Relaxed point defects in AgCd2InS4 (I-42m)

Each is one defect in a periodic cell, named by the atoms that it adds and removes. Nearby atoms may have rearranged, and its site needn't be the most stable one. Unless it was free, the lattice is the bulk crystal's, which may come from another functional.

S in place of one In atom (Ag6Cd12In5S25, charge +2, atomic moments summing to 0.7 μB), loosely relaxed in r2SCAN+rVV10:
48
Lattice="2.9326 -8.7977 -5.7302 2.9326 8.7977 -5.7302 8.7977 -2.9326 5.7302" pbc="T T T"
Cd 5.831 -2.892 -8.533
S 4.442 -4.45 -7.132
S 7.273 -1.276 -7.008
S 4.682 1.312 -6.918
Ag 8.814 -2.926 -5.773
S 5.907 0.095 -5.753
In 5.902 -5.883 -5.746
Ag 2.882 -3.088 -5.628
S 7.157 1.311 -4.64
S 4.445 -7.317 -4.334
S 7.318 -4.425 -4.343
S 13.188 -4.424 -4.335
S 4.241 -1.578 -4.274
S 10.372 -1.492 -4.302
S 4.386 4.488 -4.342
Cd 5.924 -8.712 -2.851
Cd 8.804 -5.851 -2.865
Cd 3.091 -5.814 -2.868
Cd 5.869 -2.95 -2.889
Cd 8.823 -0.117 -2.884
Cd 2.873 0.048 -2.873
Cd 5.748 2.984 -2.864
Cd 11.718 -3.058 -2.823
S 10.159 1.514 -1.51
S 7.343 4.349 -1.474
S 10.277 -10.242 -1.447
S 7.419 -7.364 -1.351
S 1.478 -1.477 -1.425
S 7.316 -1.482 -1.432
S 4.394 1.451 -1.423
S 10.239 -4.416 -1.344
S 4.389 -4.33 -1.345
In 8.864 -8.85 -0.014
Ag 5.904 -5.859 -0.041
In 2.921 -2.868 -0.001
In 8.763 -2.935 -0.032
Ag 0.002 0.006 -0.005
Ag 11.659 0.103 -0.001
In 8.774 2.933 -0.003
Ag 5.87 -0.018 0.076
S 10.232 -1.48 1.324
S 7.334 -4.368 1.384
S 7.36 1.512 1.41
S 10.214 -7.451 1.514
S 4.335 -1.479 1.452
Cd 8.789 -5.825 2.849
Cd 8.823 0.01 2.826
Cd 5.875 -2.913 2.851

Ag in place of one S atom (Ag7Cd12In6S23, charge +1), relaxed in r2SCAN+rVV10:
48
Lattice="2.9326 -8.7977 -5.7302 2.9326 8.7977 -5.7302 8.7977 -2.9326 5.7302" pbc="T T T"
Cd 5.886 -3.028 -8.514
Cd 8.91 -0.01 -8.494
Cd 5.798 3.093 -8.455
S 7.287 -1.39 -7.164
S 4.466 1.404 -7.183
S 4.452 -4.494 -7.047
Ag 2.969 -2.91 -5.757
Ag 2.965 2.89 -5.752
Ag 8.737 -2.945 -5.745
In 5.875 0.011 -5.687
In 11.711 0.007 -5.689
In 5.864 5.858 -5.66
Ag 8.782 2.923 -5.644
In 5.713 -6.027 -5.516
Ag 3.942 -7.736 -4.369
S 7.251 -4.462 -4.342
S 4.433 -1.43 -4.313
S 10.258 -1.44 -4.336
S 7.269 1.454 -4.264
S 4.429 4.394 -4.306
S 13.17 -4.485 -4.237
Cd 8.805 -5.822 -2.887
Cd 5.899 -2.917 -2.869
Cd 11.681 -2.929 -2.874
Cd 2.983 0.044 -2.858
Cd 8.781 5.865 -2.857
Cd 8.798 0.014 -2.84
Cd 5.828 2.93 -2.762
S 10.224 -10.177 -1.414
S 7.384 -7.304 -1.367
S 10.234 -4.364 -1.393
S 4.41 -4.333 -1.355
S 1.554 -1.509 -1.413
S 7.375 -1.494 -1.393
S 10.262 1.499 -1.392
S 7.381 4.374 -1.366
S 4.314 1.512 -1.313
Ag 11.302 5.44 -0.433
In 8.808 -2.923 0.014
Ag 5.886 0.019 -0.021
In 8.797 2.897 0.022
S 10.261 -7.344 1.391
S 7.367 -4.35 1.429
S 4.376 -1.462 1.417
S 10.255 -1.495 1.411
S 7.362 1.487 1.433
Cd 8.8 -5.863 2.856
Cd 8.855 0.032 2.864

Ag in place of one S atom (Ag7Cd12In6S23, charge +3), loosely relaxed in r2SCAN+rVV10:
48
Lattice="2.9326 -8.7977 -5.7302 2.9326 8.7977 -5.7302 8.7977 -2.9326 5.7302" pbc="T T T"
Ag 5.926 0.082 -8.85
Cd 5.748 -3.118 -8.754
Cd 9.118 -0.391 -8.162
Cd 5.48 3.285 -8.188
S 7.14 -1.506 -7.179
S 4.403 1.3 -7.176
S 4.388 -4.445 -7.09
In 6.301 -5.484 -6.08
Ag 8.807 -2.989 -5.754
Ag 2.993 -2.831 -5.727
In 5.86 -0.021 -5.574
S 10.261 -1.397 -4.431
S 7.392 1.442 -4.4
S 4.468 4.399 -4.379
S 13.024 -4.483 -4.31
S 7.321 -4.378 -4.231
S 4.394 -1.416 -4.241
Cd 5.968 2.916 -2.97
Cd 8.856 -5.92 -2.902
Cd 11.469 -2.955 -2.916
Cd 8.824 0.002 -2.882
Cd 5.825 -2.884 -2.798
Cd 2.903 0.088 -2.847
S 10.284 1.537 -1.501
S 7.364 4.414 -1.486
S 10.287 -10.153 -1.4
S 7.397 -7.329 -1.387
S 10.199 -4.42 -1.379
S 7.397 -1.477 -1.434
S 1.541 -1.429 -1.357
S 4.482 1.494 -1.426
S 4.387 -4.345 -1.327
Ag 11.385 5.566 -0.256
In 8.743 2.879 -0.15
Ag 11.73 0.068 -0.071
In 8.864 -8.741 0.039
Ag 5.959 -5.809 0.011
In 8.813 -2.902 -0.019
Ag 5.986 0.01 0.004
In 2.967 -2.856 0.065
S 10.309 -1.466 1.324
S 10.296 -7.279 1.394
S 7.386 -4.305 1.402
S 4.428 -1.41 1.401
S 7.432 1.501 1.391
Cd 8.841 -5.751 2.836
Cd 8.866 -0.04 2.79
Cd 5.936 -2.875 2.853

Ag in place of one S atom (Ag7Cd12In6S23, charge -1), loosely relaxed in r2SCAN+rVV10:
48
Lattice="2.9326 -8.7977 -5.7302 2.9326 8.7977 -5.7302 8.7977 -2.9326 5.7302" pbc="T T T"
Cd 5.983 -2.771 -8.652
Cd 8.389 0.467 -8.259
Cd 6.227 2.51 -8.247
S 4.468 -4.198 -7.291
S 7.36 -1.499 -6.971
S 4.332 1.391 -6.897
In 5.684 -6.053 -5.988
Ag 8.828 -3.068 -5.599
In 5.823 -0.119 -5.629
In 11.805 0.009 -5.606
Ag 4.047 -7.652 -4.716
S 7.201 -4.58 -4.417
S 13.182 -4.326 -4.378
S 7.383 1.374 -4.385
S 4.475 4.519 -4.37
S 4.387 -1.547 -4.252
S 10.329 -1.47 -4.274
Cd 6.015 3.016 -3.017
Cd 8.774 -5.846 -2.932
Cd 5.929 -3.048 -2.892
Cd 3.046 0.11 -2.879
Cd 11.76 -2.932 -2.763
Cd 8.79 -0.038 -2.825
S 4.599 1.564 -1.581
S 10.217 -10.066 -1.526
S 1.572 -1.479 -1.507
S 10.243 1.546 -1.451
S 7.428 4.467 -1.477
S 10.237 -4.432 -1.371
S 7.341 -1.535 -1.377
S 7.485 -7.339 -1.312
S 4.393 -4.296 -1.294
Ag 11.295 5.516 -0.66
In 8.804 2.997 -0.052
Ag 5.955 -5.814 0.026
In 8.813 -2.957 0.013
Ag 5.76 -0.042 0.021
Ag 11.67 -6.02 0.08
In 2.995 -2.779 0.05
Ag 11.646 0.115 0.092
S 7.35 1.543 1.298
S 10.203 -1.49 1.433
S 7.398 -4.326 1.515
S 10.453 -7.624 1.619
S 4.137 -1.21 1.565
Cd 5.783 -2.729 2.746
Cd 8.938 -5.966 2.782
Cd 8.872 0.187 2.807

Ag in place of one S atom (Ag7Cd12In6S23, charge +2, atomic moments summing to 0.5 μB), relaxed in r2SCAN+rVV10:
48
Lattice="2.9326 -8.7977 -5.7302 2.9326 8.7977 -5.7302 8.7977 -2.9326 5.7302" pbc="T T T"
Ag 6.189 0.345 -8.987
Cd 5.821 -3.045 -8.643
Cd 8.907 -0.052 -8.516
S 7.22 -1.456 -7.165
S 4.441 1.363 -7.169
S 4.368 -4.447 -7.094
In 6.128 -5.634 -5.959
Ag 2.93 -2.872 -5.692
Ag 8.774 -2.946 -5.738
In 5.874 5.876 -5.698
In 5.852 -0.023 -5.628
S 10.262 -1.418 -4.373
S 7.341 1.434 -4.351
S 7.297 -4.405 -4.258
S 13.114 -4.436 -4.263
S 4.406 -1.441 -4.268
S 4.444 4.394 -4.338
Cd 8.844 -5.898 -2.876
Cd 11.571 -2.927 -2.862
Cd 2.911 0.043 -2.868
Cd 8.821 0.019 -2.859
Cd 5.934 2.922 -2.9
Cd 2.886 -5.729 -2.788
Cd 5.845 -2.887 -2.797
S 10.256 -10.175 -1.422
S 7.375 -7.331 -1.404
S 4.394 -4.366 -1.362
S 10.205 -4.394 -1.38
S 1.536 -1.471 -1.385
S 7.395 -1.477 -1.411
S 4.428 1.467 -1.399
S 10.271 1.53 -1.439
S 7.358 4.404 -1.423
Ag 11.492 5.658 -0.223
Ag 11.749 0.019 -0.06
In 8.796 2.936 -0.068
In 8.805 -8.782 0.007
Ag 5.921 -5.841 0.035
In 8.791 -2.926 0.005
Ag 5.949 -0.011 0.034
S 10.283 -1.483 1.349
S 10.253 -7.348 1.394
S 7.37 -4.337 1.431
S 4.384 -1.456 1.391
S 7.411 1.521 1.391
Cd 8.832 -0.026 2.79
Cd 8.835 -5.821 2.851
Cd 5.879 -2.894 2.863

Ag in place of one In atom (Ag7Cd12In5S24, charge -2), relaxed in r2SCAN+rVV10:
48
Lattice="2.9326 -8.7977 -5.7302 2.9326 8.7977 -5.7302 8.7977 -2.9326 5.7302" pbc="T T T"
Ag 5.841 0.014 -11.411
Cd 5.938 -2.904 -8.575
Cd 8.756 -0.068 -8.595
Cd 5.799 2.902 -8.566
S 4.424 -4.417 -7.155
S 7.32 -1.448 -7.168
S 4.419 1.443 -7.158
Ag 8.742 -2.924 -5.77
Ag 2.968 2.883 -5.758
In 5.854 -5.846 -5.735
Ag 2.948 -2.899 -5.698
Ag 5.88 0.001 -5.702
In 11.68 -0.002 -5.725
Ag 8.811 2.912 -5.669
In 5.873 5.812 -5.728
S 4.437 -7.277 -4.322
S 13.149 -4.451 -4.302
S 7.283 -4.426 -4.311
S 4.395 -1.453 -4.298
S 10.262 -1.453 -4.341
S 7.344 1.456 -4.298
S 4.436 4.394 -4.321
Cd 8.788 -5.855 -2.87
Cd 5.794 -2.894 -2.886
Cd 2.955 -0.077 -2.867
Cd 8.779 0.043 -2.896
Cd 5.924 2.881 -2.894
Cd 8.786 5.852 -2.872
Cd 11.768 -2.863 -2.847
Cd 11.743 2.911 -2.849
S 10.213 -10.226 -1.407
S 7.353 -7.371 -1.445
S 4.378 -4.405 -1.405
S 10.237 -4.363 -1.434
S 1.474 -1.513 -1.353
S 7.389 -1.521 -1.419
S 4.341 1.516 -1.415
S 10.246 1.49 -1.379
S 7.368 4.371 -1.391
In 8.831 -2.925 -0.006
Ag 5.878 0.01 -0.049
In 8.81 2.938 -0.007
S 10.211 -7.361 1.371
S 7.402 -4.354 1.418
S 4.393 -1.508 1.363
S 10.238 -1.503 1.438
S 7.361 1.498 1.399
Cd 8.8 0.002 2.869

Ag in place of one In atom (Ag7Cd12In5S24, charge -1, atomic moments summing to 0.8 μB), relaxed in r2SCAN+rVV10:
48
Lattice="2.9326 -8.7977 -5.7302 2.9326 8.7977 -5.7302 8.7977 -2.9326 5.7302" pbc="T T T"
Cd 5.911 -2.92 -8.585
Cd 8.789 -0.032 -8.62
Cd 5.832 2.906 -8.576
S 7.297 -1.399 -7.185
S 4.442 1.39 -7.167
S 4.419 -4.411 -7.143
Ag 8.732 -2.895 -5.795
Ag 2.992 2.864 -5.774
In 5.86 -5.842 -5.738
Ag 2.936 -2.902 -5.682
Ag 14.641 -2.915 -5.692
Ag 5.878 -0.001 -5.718
In 11.694 0 -5.733
Ag 8.798 2.913 -5.679
In 5.869 5.823 -5.73
S 4.439 -7.279 -4.329
S 7.288 -4.404 -4.322
S 13.154 -4.444 -4.312
S 4.388 -1.435 -4.303
S 10.26 -1.445 -4.338
S 7.347 1.443 -4.298
S 4.439 4.391 -4.315
Cd 8.785 -5.853 -2.877
Cd 5.798 -2.887 -2.884
Cd 11.732 -2.906 -2.864
Cd 8.78 0.034 -2.869
Cd 5.921 2.874 -2.881
Cd 8.797 5.855 -2.87
Cd 2.946 -0.066 -2.848
Cd 11.744 2.921 -2.849
S 10.22 -10.226 -1.409
S 7.356 -7.361 -1.433
S 4.378 -4.397 -1.403
S 10.229 -4.376 -1.418
S 1.472 -1.512 -1.354
S 7.382 -1.523 -1.41
S 4.347 1.511 -1.406
S 10.265 1.477 -1.369
S 7.356 4.381 -1.387
In 8.822 -2.93 0.006
Ag 5.873 0 -0.042
In 8.803 2.929 0.004
S 10.216 -7.377 1.398
S 7.39 -4.365 1.419
S 4.388 -1.514 1.376
S 10.25 -1.502 1.428
S 7.356 1.493 1.402
Cd 8.806 0.002 2.868

Cd in place of one S atom (Ag6Cd13In6S23, charge +4), relaxed in r2SCAN+rVV10:
48
Lattice="2.9326 -8.7977 -5.7302 2.9326 8.7977 -5.7302 8.7977 -2.9326 5.7302" pbc="T T T"
Cd 5.877 0.035 -8.969
Cd 5.71 -3.281 -8.786
Cd 5.433 3.424 -8.065
Cd 9.247 -0.438 -8.041
S 7.099 -1.464 -7.282
S 4.431 1.272 -7.275
S 4.373 -4.489 -7.058
In 6.3 -5.518 -6.054
Ag 8.805 -2.992 -5.775
Ag 3.016 -2.827 -5.738
In 5.848 -0.024 -5.554
S 10.244 -1.363 -4.492
S 7.384 1.453 -4.425
S 4.485 4.377 -4.436
S 12.974 -4.541 -4.272
S 7.328 -4.35 -4.246
S 4.389 -1.416 -4.238
Cd 11.321 -2.961 -2.953
Cd 5.947 2.901 -2.977
Cd 8.843 -5.903 -2.911
Cd 8.81 0.006 -2.91
Cd 5.833 -2.874 -2.794
Cd 2.902 0.092 -2.84
S 10.286 1.538 -1.536
S 7.353 4.409 -1.503
S 10.302 -10.16 -1.365
S 10.191 -4.432 -1.359
S 7.407 -1.462 -1.441
S 4.493 1.48 -1.417
S 7.429 -7.295 -1.344
S 4.42 -4.306 -1.278
S 1.545 -1.407 -1.321
Ag 11.323 5.501 -0.256
In 8.693 2.82 -0.203
Ag 11.72 0.065 -0.118
Ag 5.978 -5.795 0.047
In 8.816 -2.882 -0.022
Ag 6.015 0.021 0.011
In 8.916 -8.694 0.066
In 3.003 -2.81 0.101
S 10.342 -1.46 1.304
S 10.328 -7.24 1.427
S 7.403 -4.28 1.411
S 4.463 -1.377 1.438
S 7.446 1.5 1.421
Cd 8.85 -5.714 2.842
Cd 8.876 -0.081 2.79
Cd 5.954 -2.878 2.865

Cd in place of one S atom (Ag6Cd13In6S23, charge -2), loosely relaxed in r2SCAN+rVV10:
48
Lattice="2.9326 -8.7977 -5.7302 2.9326 8.7977 -5.7302 8.7977 -2.9326 5.7302" pbc="T T T"
Cd 5.941 -2.765 -8.676
Cd 8.405 0.61 -8.158
Cd 6.221 2.552 -8.071
S 4.517 -4.273 -7.277
S 7.368 -1.481 -7.029
S 4.311 1.361 -6.855
In 5.834 -6.008 -5.881
Ag 8.906 -3.025 -5.654
In 5.834 -0.159 -5.634
Cd 3.919 -7.523 -4.689
S 7.32 -4.493 -4.384
S 13.141 -4.364 -4.415
S 7.367 1.355 -4.387
S 4.452 4.532 -4.394
S 4.399 -1.592 -4.27
S 10.364 -1.47 -4.27
Cd 5.985 3.018 -3.053
Cd 8.798 -5.883 -2.892
Cd 5.938 -3.051 -2.866
Cd 3.036 0.079 -2.937
Cd 11.777 -2.959 -2.782
Cd 8.803 -0.057 -2.842
S 10.187 -10.141 -1.62
S 1.533 -1.502 -1.613
S 4.575 1.543 -1.614
S 10.219 1.557 -1.485
S 7.422 4.449 -1.54
S 10.267 -4.437 -1.353
S 7.346 -1.525 -1.366
S 7.566 -7.341 -1.219
S 4.424 -4.253 -1.209
Ag 11.384 5.555 -0.578
Ag 11.659 -6.078 0.042
In 8.812 -2.97 0.012
In 2.934 -2.715 0.023
Ag 5.716 -0.085 0.005
In 8.74 2.96 -0.045
In 8.998 -8.852 0.138
Ag 5.978 -5.835 0.067
Ag 11.616 0.147 0.063
S 7.3 1.474 1.312
S 10.212 -1.483 1.408
S 7.378 -4.294 1.518
S 4.005 -1.12 1.557
S 10.531 -7.65 1.671
Cd 8.897 -5.996 2.706
Cd 5.681 -2.686 2.657
Cd 8.855 0.156 2.814

Cd in place of one S atom (Ag6Cd13In6S23, charge +3, atomic moments summing to 0.5 μB), relaxed in r2SCAN+rVV10:
48
Lattice="2.9326 -8.7977 -5.7302 2.9326 8.7977 -5.7302 8.7977 -2.9326 5.7302" pbc="T T T"
Cd 6.236 0.387 -9.095
Cd 5.752 -3.123 -8.711
Cd 9.096 -0.281 -8.263
Cd 5.574 3.275 -8.26
S 7.133 -1.472 -7.21
S 4.442 1.272 -7.218
S 4.363 -4.46 -7.083
In 6.235 -5.54 -6.038
Ag 8.736 -2.94 -5.778
Ag 2.957 -2.855 -5.713
In 5.877 5.915 -5.655
In 5.848 -0.04 -5.571
S 10.243 -1.416 -4.41
S 7.362 1.428 -4.37
S 4.442 4.375 -4.371
S 13.09 -4.443 -4.281
S 7.307 -4.386 -4.239
S 4.386 -1.442 -4.245
Cd 8.841 -5.913 -2.89
Cd 11.481 -2.976 -2.91
Cd 8.825 0.007 -2.86
Cd 2.902 0.072 -2.858
Cd 5.949 2.916 -2.932
Cd 5.829 -2.891 -2.788
S 10.278 1.528 -1.454
S 10.261 -10.158 -1.42
S 7.393 -7.316 -1.36
S 10.19 -4.418 -1.372
S 1.546 -1.462 -1.378
S 7.39 -1.478 -1.421
S 4.455 1.476 -1.41
S 7.345 4.408 -1.437
S 4.402 -4.347 -1.3
Ag 11.446 5.62 -0.278
Ag 11.779 -0.011 -0.132
In 8.766 2.908 -0.1
In 8.837 -8.772 0.041
In 8.801 -2.908 -0.009
Ag 5.973 0.005 0.02
Ag 5.942 -5.826 0.063
S 10.311 -1.469 1.319
S 10.261 -7.3 1.397
S 7.382 -4.311 1.422
S 4.424 -1.44 1.399
S 7.422 1.512 1.399
Cd 8.855 -0.045 2.777
Cd 8.816 -5.782 2.851
Cd 5.903 -2.906 2.871

Cd in place of one S atom (Ag6Cd13In6S23, charge -1, atomic moments summing to 0.5 μB), loosely relaxed in r2SCAN+rVV10:
48
Lattice="2.9326 -8.7977 -5.7302 2.9326 8.7977 -5.7302 8.7977 -2.9326 5.7302" pbc="T T T"
Cd 5.961 -2.776 -8.684
Cd 8.397 0.531 -8.165
Cd 6.197 2.547 -8.112
S 4.489 -4.238 -7.291
S 7.345 -1.493 -7.008
S 4.313 1.361 -6.874
In 5.835 -5.962 -5.979
Ag 8.87 -3.037 -5.649
In 5.813 -0.152 -5.619
In 11.859 -0.027 -5.602
Cd 4.024 -7.514 -4.727
S 7.275 -4.522 -4.396
S 13.131 -4.368 -4.387
S 7.369 1.353 -4.393
S 4.464 4.519 -4.39
S 4.379 -1.584 -4.255
S 10.339 -1.473 -4.279
Cd 6.006 3.016 -3.05
Cd 8.802 -5.87 -2.916
Cd 5.93 -3.046 -2.873
Cd 3.03 0.087 -2.913
Cd 11.752 -2.948 -2.775
Cd 8.797 -0.049 -2.836
S 10.21 -10.106 -1.565
S 4.593 1.545 -1.607
S 1.548 -1.484 -1.546
S 10.236 1.55 -1.479
S 7.422 4.454 -1.516
S 10.248 -4.44 -1.358
S 7.343 -1.531 -1.373
S 7.529 -7.332 -1.267
S 4.416 -4.276 -1.241
Ag 11.343 5.541 -0.563
In 8.767 2.967 -0.069
In 8.807 -2.967 0.013
In 2.967 -2.744 0.042
Ag 5.744 -0.076 0.019
Ag 11.655 -6.055 0.064
Ag 5.968 -5.835 0.06
Ag 11.622 0.134 0.071
S 7.327 1.505 1.296
S 10.21 -1.488 1.415
S 7.387 -4.311 1.521
S 10.494 -7.652 1.645
S 4.065 -1.156 1.57
Cd 8.928 -5.974 2.745
Cd 5.735 -2.704 2.706
Cd 8.861 0.161 2.798

Cd in place of one Ag atom (Ag5Cd13In6S24, charge +1), relaxed in r2SCAN+rVV10:
48
Lattice="2.9326 -8.7977 -5.7302 2.9326 8.7977 -5.7302 8.7977 -2.9326 5.7302" pbc="T T T"
Cd 5.892 -2.944 -8.574
Cd 8.812 -0.026 -8.567
Cd 5.836 2.951 -8.567
S 4.417 -4.42 -7.14
S 7.295 -1.431 -7.127
S 4.429 1.431 -7.135
In 5.876 -5.847 -5.762
Ag 2.931 -2.919 -5.724
Ag 8.78 -2.941 -5.71
In 5.861 0.004 -5.716
In 11.708 0.016 -5.71
Ag 2.933 2.921 -5.718
In 5.885 5.846 -5.702
S 4.423 -7.302 -4.321
S 7.28 -4.44 -4.319
S 13.166 -4.425 -4.328
S 4.424 -1.438 -4.323
S 10.289 -1.44 -4.333
S 7.305 1.441 -4.328
S 4.422 4.427 -4.325
Cd 8.798 -5.858 -2.873
Cd 5.867 -2.921 -2.864
Cd 2.951 0.018 -2.888
Cd 8.789 -0.002 -2.87
Cd 5.867 2.924 -2.869
Cd 11.7 2.909 -2.894
Cd 8.777 5.835 -2.895
Cd 11.706 -2.908 -2.843
S 10.234 -10.232 -1.421
S 7.369 -7.363 -1.417
S 4.363 -4.36 -1.412
S 10.234 -4.373 -1.415
S 1.491 -1.5 -1.409
S 7.361 -1.494 -1.408
S 4.368 1.492 -1.404
S 10.241 1.487 -1.407
S 7.351 4.378 -1.405
Ag 5.865 -5.864 -0.002
In 8.796 -2.934 -0.018
Ag 5.879 0.009 0.002
In 8.782 2.916 -0.038
S 10.239 -7.36 1.398
S 7.364 -4.367 1.394
S 4.374 -1.484 1.401
S 10.229 -1.509 1.402
S 7.369 1.509 1.404
Cd 8.828 0.021 2.829
Cd 8.795 -2.928 5.726

Cd in place of one In atom (Ag6Cd13In5S24, charge -1), loosely relaxed in r2SCAN+rVV10:
48
Lattice="2.9326 -8.7977 -5.7302 2.9326 8.7977 -5.7302 8.7977 -2.9326 5.7302" pbc="T T T"
Ag 5.851 0.007 -11.429
Cd 5.901 -2.923 -8.589
Cd 8.782 -0.034 -8.602
Cd 5.833 2.923 -8.587
S 7.336 -1.467 -7.175
S 4.398 1.465 -7.173
S 4.425 -4.426 -7.149
In 5.856 -5.855 -5.734
Ag 2.932 -2.921 -5.717
Ag 8.774 -2.942 -5.741
Cd 5.868 -0.001 -5.73
In 11.703 -0.004 -5.731
Ag 2.944 2.91 -5.728
Ag 8.815 2.924 -5.697
In 5.87 5.835 -5.727
S 4.433 -7.288 -4.324
S 7.287 -4.432 -4.315
S 13.156 -4.445 -4.314
S 4.392 -1.468 -4.291
S 10.278 -1.444 -4.335
S 7.342 1.463 -4.289
S 4.437 4.409 -4.32
Cd 8.793 -5.863 -2.871
Cd 5.829 -2.917 -2.869
Cd 11.747 -2.901 -2.862
Cd 2.94 -0.043 -2.861
Cd 8.792 0.018 -2.877
Cd 5.896 2.906 -2.872
Cd 11.738 2.921 -2.855
Cd 8.793 5.859 -2.869
S 10.223 -10.231 -1.408
S 7.36 -7.369 -1.43
S 4.373 -4.39 -1.402
S 10.232 -4.366 -1.425
S 1.484 -1.51 -1.375
S 7.377 -1.512 -1.411
S 4.351 1.507 -1.409
S 10.241 1.492 -1.392
S 7.371 4.367 -1.399
In 8.815 -2.931 -0.004
Ag 5.873 0.007 -0.025
In 8.805 2.93 -0.005
S 10.216 -7.364 1.387
S 7.386 -4.36 1.415
S 4.384 -1.504 1.381
S 10.231 -1.506 1.427
S 7.361 1.497 1.401
Cd 8.796 0 2.866

In in place of one S atom (Ag6Cd12In7S23, charge +1), relaxed in r2SCAN+rVV10:
48
Lattice="2.9326 -8.7977 -5.7302 2.9326 8.7977 -5.7302 8.7977 -2.9326 5.7302" pbc="T T T"
Cd 5.847 -3.041 -8.544
Cd 5.319 3.077 -8.178
S 7.203 -1.231 -7.343
S 4.587 -4.56 -7.02
S 4.122 1.393 -6.841
Ag 3.05 -2.97 -5.853
Ag 8.648 -2.754 -5.87
In 5.852 0.05 -5.687
In 5.968 -6.248 -5.576
S 7.361 -4.436 -4.469
In 3.571 -7.43 -4.394
S 4.479 -1.486 -4.354
S 10.288 -1.431 -4.382
S 7.366 1.469 -4.38
S 4.473 4.512 -4.372
S 13.068 -4.535 -4.249
Cd 5.914 -3.038 -2.962
Cd 3.077 0.103 -2.984
Cd 5.979 3.048 -2.95
Cd 8.833 -5.753 -2.933
Cd 11.695 -2.905 -2.867
Cd 8.805 0.004 -2.89
Cd 6.166 -8.905 -2.755
S 4.546 1.539 -1.56
S 4.305 -4.382 -1.488
S 7.393 -1.563 -1.503
S 1.616 -1.39 -1.458
S 10.191 1.598 -1.466
S 7.429 -7.271 -1.408
S 10.268 -4.391 -1.383
S 7.371 4.502 -1.41
S 10.317 -10.139 -1.322
Ag 11.335 5.322 -0.389
Ag 5.967 0.021 -0.163
Ag 5.856 -5.779 -0.048
In 2.996 -2.87 -0.019
In 8.833 -2.91 -0.035
In 8.67 2.922 -0.026
In 8.806 -8.714 0.073
Ag 11.515 0.214 0.164
S 4.494 -1.447 1.33
S 10.247 -7.23 1.42
S 7.343 -4.304 1.367
S 7.33 1.462 1.412
S 10.172 -1.485 1.454
Cd 8.783 -5.731 2.851
Cd 5.955 -2.856 2.887
Cd 8.877 0.132 2.902

In in place of one S atom (Ag6Cd12In7S23, charge +3), relaxed in r2SCAN+rVV10:
48
Lattice="2.9326 -8.7977 -5.7302 2.9326 8.7977 -5.7302 8.7977 -2.9326 5.7302" pbc="T T T"
In 6.449 0.619 -9.335
Cd 5.757 -3.088 -8.756
Cd 9.21 -0.373 -8.127
Cd 5.395 3.436 -8.047
S 7.139 -1.465 -7.255
S 4.485 1.225 -7.31
S 4.385 -4.436 -7.112
In 6.249 -5.517 -6.054
Ag 3.062 2.915 -5.942
Ag 8.718 -2.949 -5.811
Ag 2.979 -2.837 -5.739
In 5.866 -0.04 -5.624
S 10.246 -1.418 -4.443
S 7.359 1.424 -4.388
S 4.454 4.39 -4.399
S 13.111 -4.429 -4.345
S 4.4 -1.419 -4.273
S 7.31 -4.384 -4.239
Cd 11.488 -3.003 -2.971
Cd 5.954 2.923 -2.952
Cd 8.846 -5.909 -2.895
Cd 8.833 0.004 -2.885
Cd 2.914 0.098 -2.894
Cd 5.824 -2.874 -2.812
S 10.296 1.524 -1.484
S 7.359 4.406 -1.455
S 10.263 -10.125 -1.438
S 10.203 -4.407 -1.391
S 1.583 -1.468 -1.414
S 7.393 -1.469 -1.442
S 4.458 1.49 -1.426
S 7.422 -7.298 -1.328
S 4.411 -4.309 -1.284
Ag 11.455 5.613 -0.391
In 8.784 2.9 -0.115
In 8.83 -2.877 -0.034
Ag 5.998 0.037 -0.01
In 8.87 -8.751 0.071
Ag 5.928 -5.82 0.068
In 2.978 -2.833 0.106
S 10.34 -1.427 1.282
S 10.305 -7.281 1.402
S 7.397 -4.283 1.387
S 4.461 -1.396 1.41
S 7.431 1.525 1.393
Cd 8.81 -5.759 2.816
Cd 8.876 -0.028 2.758
Cd 5.924 -2.908 2.865

In in place of one S atom (Ag6Cd12In7S23, charge -1), loosely relaxed in r2SCAN+rVV10:
48
Lattice="2.9326 -8.7977 -5.7302 2.9326 8.7977 -5.7302 8.7977 -2.9326 5.7302" pbc="T T T"
Cd 5.908 -2.881 -8.583
Cd 6.161 2.606 -8.037
S 7.351 -1.317 -7.216
S 4.597 -4.422 -7.127
S 4.276 1.383 -6.859
Ag 8.783 -2.84 -5.806
In 6.026 -6.14 -5.66
Ag 2.924 -3.134 -5.701
In 5.837 -0.136 -5.682
In 3.573 -7.257 -4.85
S 7.419 -4.407 -4.381
S 7.346 1.373 -4.404
S 4.431 4.514 -4.394
S 13.082 -4.485 -4.34
S 4.424 -1.567 -4.284
S 10.352 -1.465 -4.327
Cd 5.948 2.999 -3.042
Cd 8.856 -5.82 -2.866
Cd 5.953 -3.02 -2.875
Cd 8.81 -0.043 -2.894
Cd 3.044 0.071 -2.917
Cd 11.772 -2.917 -2.814
Cd 5.504 -8.017 -2.71
S 10.086 -10.15 -1.682
S 1.476 -1.439 -1.563
S 4.61 1.488 -1.569
S 10.202 1.56 -1.496
S 7.363 4.449 -1.515
S 7.391 -1.514 -1.39
S 7.525 -7.282 -1.286
S 10.312 -4.399 -1.33
S 4.388 -4.194 -1.246
Ag 11.201 5.458 -0.548
In 8.705 2.943 -0.088
Ag 5.905 -5.823 0.018
In 8.83 -2.947 0.016
In 2.877 -2.714 0.022
In 8.915 -8.817 0.056
Ag 5.813 -0.104 0.055
Ag 11.57 0.15 0.07
S 10.214 -1.485 1.441
S 7.35 1.489 1.361
S 7.347 -4.297 1.456
S 4.029 -1.141 1.505
S 10.426 -7.583 1.599
Cd 5.625 -2.754 2.61
Cd 8.862 -5.927 2.722
Cd 8.889 0.14 2.886
